Relaxed surfaces of Nb5Se4 (I4/m)

Miller indices refer to the conventional cell with roughly a = 10.0 Å, c = 3.5 Å. A slab's termination, or an adsorbate's site, needn't be the most stable one. Unless it was free, the lattice is the bulk crystal's, which may come from another functional.

A (110) slab (10 Nb and 8 Se atoms), relaxed in RPBE:
18
Lattice="3.4676 0 0 1.7338 7.1071 0 0 0 26.7222" pbc="T T F"
Se 1.734 5.744 7.385
Nb 1.734 0.641 7.873
Se 3.468 2.645 7.909
Nb 3.468 4.859 9.326
Nb 1.734 7.069 9.898
Nb 1.734 2.293 10.07
Se 1.734 4.702 11.38
Se 3.468 1.623 12.131
Nb 3.468 6.698 12.18
Nb 3.468 0.409 14.542
Se 3.468 5.484 14.592
Se 1.734 2.405 15.342
Nb 1.734 4.814 16.652
Nb 1.734 0.038 16.825
Nb 3.468 2.248 17.396
Se 3.468 4.462 18.813
Nb 1.734 6.466 18.849
Se 1.734 1.363 19.337

A (110) slab with H added as an adsorbate (1 H, 20 Nb and 16 Se atoms), relaxed in RPBE with the first 24 atoms held:
37
Lattice="6.9353 0 0 1.7338 7.1071 0 0 0 26.7222" pbc="T T F"
Se 1.734 5.744 6.135
Se 5.201 5.744 6.135
Nb 1.734 0.641 6.623
Nb 5.201 0.641 6.623
Se 3.468 2.645 6.659
Se 6.935 2.645 6.659
Nb 3.468 4.859 8.076
Nb 6.935 4.859 8.076
Nb 1.734 7.069 8.648
Nb 5.201 7.069 8.648
Nb 1.734 2.293 8.82
Nb 5.201 2.293 8.82
Se 1.734 4.702 10.13
Se 5.201 4.702 10.13
Se 3.468 1.623 10.881
Se 6.935 1.623 10.881
Nb 3.468 6.698 10.93
Nb 6.935 6.698 10.93
Nb 3.468 0.409 13.292
Nb 6.935 0.409 13.292
Se 3.468 5.484 13.342
Se 6.935 5.484 13.342
Se 1.734 2.405 14.092
Se 5.201 2.405 14.092
Nb 1.814 4.801 15.31
Nb 5.111 4.808 15.324
Nb 1.722 0.058 15.621
Nb 6.94 7.063 15.647
Nb 3.502 2.236 16.101
Nb 6.894 2.279 16.111
H 1.722 1.576 16.926
Se 3.439 4.449 17.428
Se 6.936 4.713 17.384
Nb 1.912 6.607 17.819
Nb 5.018 6.598 17.81
Se 5.214 1.358 18.058
Se 1.737 0.301 19.668

A (110) slab with H added as an adsorbate (1 H, 20 Nb and 16 Se atoms), relaxed in RPBE with the first 24 atoms held:
37
Lattice="6.9353 0 0 1.7338 7.1071 0 0 0 26.7222" pbc="T T F"
Se 1.734 5.744 6.135
Se 5.201 5.744 6.135
Nb 1.734 0.641 6.623
Nb 5.201 0.641 6.623
Se 3.468 2.645 6.659
Se 6.935 2.645 6.659
Nb 3.468 4.859 8.076
Nb 6.935 4.859 8.076
Nb 1.734 7.069 8.648
Nb 5.201 7.069 8.648
Nb 1.734 2.293 8.82
Nb 5.201 2.293 8.82
Se 1.734 4.702 10.13
Se 5.201 4.702 10.13
Se 3.468 1.623 10.881
Se 6.935 1.623 10.881
Nb 3.468 6.698 10.93
Nb 6.935 6.698 10.93
Nb 3.468 0.409 13.292
Nb 6.935 0.409 13.292
Se 3.468 5.484 13.342
Se 6.935 5.484 13.342
Se 1.734 2.405 14.092
Se 5.201 2.405 14.092
Nb 1.659 4.795 15.33
Nb 5.272 4.812 15.343
Nb 5.184 0.066 15.584
Nb 3.478 7.096 15.633
Nb 3.443 2.309 16.138
Nb 6.953 2.272 16.127
Se 3.458 4.659 17.357
Se 6.954 4.474 17.481
Nb 5.365 6.576 17.65
Nb 8.504 6.589 17.747
Se 1.755 1.347 18.086
Se 5.183 1.54 18.119
H 8.435 6.17 19.522

A (110) slab with H added as an adsorbate (1 H, 20 Nb and 16 Se atoms), relaxed in RPBE with the first 24 atoms held:
37
Lattice="6.9353 0 0 1.7338 7.1071 0 0 0 26.7222" pbc="T T F"
Se 1.734 5.744 6.135
Se 5.201 5.744 6.135
Nb 1.734 0.641 6.623
Nb 5.201 0.641 6.623
Se 3.468 2.645 6.659
Se 6.935 2.645 6.659
Nb 3.468 4.859 8.076
Nb 6.935 4.859 8.076
Nb 1.734 7.069 8.648
Nb 5.201 7.069 8.648
Nb 1.734 2.293 8.82
Nb 5.201 2.293 8.82
Se 1.734 4.702 10.13
Se 5.201 4.702 10.13
Se 3.468 1.623 10.881
Se 6.935 1.623 10.881
Nb 3.468 6.698 10.93
Nb 6.935 6.698 10.93
Nb 3.468 0.409 13.292
Nb 6.935 0.409 13.292
Se 3.468 5.484 13.342
Se 6.935 5.484 13.342
Se 1.734 2.405 14.092
Se 5.201 2.405 14.092
Nb 1.824 4.814 15.358
Nb 5.12 4.813 15.355
Nb 1.718 0.076 15.582
Nb 6.947 7.065 15.629
Nb 3.515 2.199 16.118
Nb 6.876 2.297 16.139
Se 6.934 4.721 17.381
Se 3.496 4.372 17.482
Nb 2.053 6.529 17.799
Nb 4.89 6.554 17.782
Se 5.227 1.214 18.1
Se 1.702 1.646 18.071
H 3.475 6.345 19.225

A (110) slab (20 Nb and 16 Se atoms), relaxed in RPBE with the first 24 atoms held:
36
Lattice="6.9353 0 0 1.7338 7.1071 0 0 0 26.7222" pbc="T T F"
Se 1.734 5.744 6.135
Se 5.201 5.744 6.135
Nb 1.734 0.641 6.623
Nb 5.201 0.641 6.623
Se 3.468 2.645 6.659
Se 6.935 2.645 6.659
Nb 3.468 4.859 8.076
Nb 6.935 4.859 8.076
Nb 1.734 7.069 8.648
Nb 5.201 7.069 8.648
Nb 1.734 2.293 8.82
Nb 5.201 2.293 8.82
Se 1.734 4.702 10.13
Se 5.201 4.702 10.13
Se 3.468 1.623 10.881
Se 6.935 1.623 10.881
Nb 3.468 6.698 10.93
Nb 6.935 6.698 10.93
Nb 3.468 0.409 13.292
Nb 6.935 0.409 13.292
Se 3.468 5.484 13.342
Se 6.935 5.484 13.342
Se 1.734 2.405 14.092
Se 5.201 2.405 14.092
Nb 1.821 4.776 15.34
Nb 5.102 4.827 15.351
Nb 1.726 0.069 15.605
Nb 6.941 7.08 15.638
Nb 3.516 2.274 16.084
Nb 6.888 2.296 16.098
Se 6.936 4.77 17.364
Se 3.431 4.483 17.466
Nb 1.947 6.694 17.796
Nb 4.968 6.682 17.783
Se 5.209 1.409 18.027
Se 1.728 0.49 19.618

A (110) slab with OH added as an adsorbate (1 H, 20 Nb, 1 O and 16 Se atoms), relaxed in RPBE with the first 24 atoms held:
38
Lattice="6.9353 0 0 1.7338 7.1071 0 0 0 26.7222" pbc="T T F"
Se 1.734 5.744 6.135
Se 5.201 5.744 6.135
Nb 1.734 0.641 6.623
Nb 5.201 0.641 6.623
Se 3.468 2.645 6.659
Se 6.935 2.645 6.659
Nb 3.468 4.859 8.076
Nb 6.935 4.859 8.076
Nb 1.734 7.069 8.648
Nb 5.201 7.069 8.648
Nb 1.734 2.293 8.82
Nb 5.201 2.293 8.82
Se 1.734 4.702 10.13
Se 5.201 4.702 10.13
Se 3.468 1.623 10.881
Se 6.935 1.623 10.881
Nb 3.468 6.698 10.93
Nb 6.935 6.698 10.93
Nb 3.468 0.409 13.292
Nb 6.935 0.409 13.292
Se 3.468 5.484 13.342
Se 6.935 5.484 13.342
Se 1.734 2.405 14.092
Se 5.201 2.405 14.092
Nb 1.819 4.812 15.348
Nb 5.108 4.798 15.333
Nb 1.739 0.064 15.59
Nb 6.921 7.086 15.652
Nb 3.497 2.281 16.115
Nb 6.903 2.293 16.129
Se 6.939 4.672 17.316
Se 3.472 4.469 17.491
Nb 1.91 6.594 17.645
Nb 5.002 6.594 17.907
Se 5.227 1.358 18.083
Se 1.711 1.573 18.113
O 5.15 6.103 19.821
H 4.546 5.58 20.37

A (110) slab with OH added as an adsorbate (1 H, 20 Nb, 1 O and 16 Se atoms), relaxed in RPBE with the first 24 atoms held:
38
Lattice="6.9353 0 0 1.7338 7.1071 0 0 0 26.7222" pbc="T T F"
Se 1.734 5.744 6.135
Se 5.201 5.744 6.135
Nb 1.734 0.641 6.623
Nb 5.201 0.641 6.623
Se 3.468 2.645 6.659
Se 6.935 2.645 6.659
Nb 3.468 4.859 8.076
Nb 6.935 4.859 8.076
Nb 1.734 7.069 8.648
Nb 5.201 7.069 8.648
Nb 1.734 2.293 8.82
Nb 5.201 2.293 8.82
Se 1.734 4.702 10.13
Se 5.201 4.702 10.13
Se 3.468 1.623 10.881
Se 6.935 1.623 10.881
Nb 3.468 6.698 10.93
Nb 6.935 6.698 10.93
Nb 3.468 0.409 13.292
Nb 6.935 0.409 13.292
Se 3.468 5.484 13.342
Se 6.935 5.484 13.342
Se 1.734 2.405 14.092
Se 5.201 2.405 14.092
Nb 5.136 4.826 15.34
Nb 1.805 4.828 15.353
Nb 1.717 0.077 15.597
Nb 6.951 7.071 15.631
Nb 3.524 2.21 16.115
Nb 6.866 2.31 16.14
Se 3.498 4.393 17.434
Se 6.929 4.719 17.4
Nb 2.025 6.545 17.808
Nb 4.918 6.571 17.802
Se 1.703 1.652 18.042
Se 5.225 1.237 18.097
O 3.504 6.373 19.587
H 3.518 5.5 20.014

A (110) slab (20 Nb and 16 Se atoms), relaxed in RPBE with the first 24 atoms held:
36
Lattice="6.9353 0 0 1.7338 7.1071 0 0 0 26.7222" pbc="T T F"
Se 1.734 5.744 6.135
Se 5.201 5.744 6.135
Nb 1.734 0.641 6.623
Nb 5.201 0.641 6.623
Se 3.468 2.645 6.659
Se 6.935 2.645 6.659
Nb 3.468 4.859 8.076
Nb 6.935 4.859 8.076
Nb 1.734 7.069 8.648
Nb 5.201 7.069 8.648
Nb 1.734 2.293 8.82
Nb 5.201 2.293 8.82
Se 1.734 4.702 10.13
Se 5.201 4.702 10.13
Se 3.468 1.623 10.881
Se 6.935 1.623 10.881
Nb 3.468 6.698 10.93
Nb 6.935 6.698 10.93
Nb 3.468 0.409 13.292
Nb 6.935 0.409 13.292
Se 3.468 5.484 13.342
Se 6.935 5.484 13.342
Se 1.734 2.405 14.092
Se 5.201 2.405 14.092
Nb 1.78 4.815 15.392
Nb 5.159 4.816 15.393
Nb 5.206 0.017 15.595
Nb 1.729 0.062 15.564
Nb 3.486 2.248 16.131
Nb 6.912 2.278 16.149
Se 6.932 4.553 17.469
Se 3.476 4.419 17.629
Nb 1.864 6.484 17.611
Nb 5.074 6.488 17.606
Se 5.208 1.301 18.084
Se 1.728 1.445 18.098
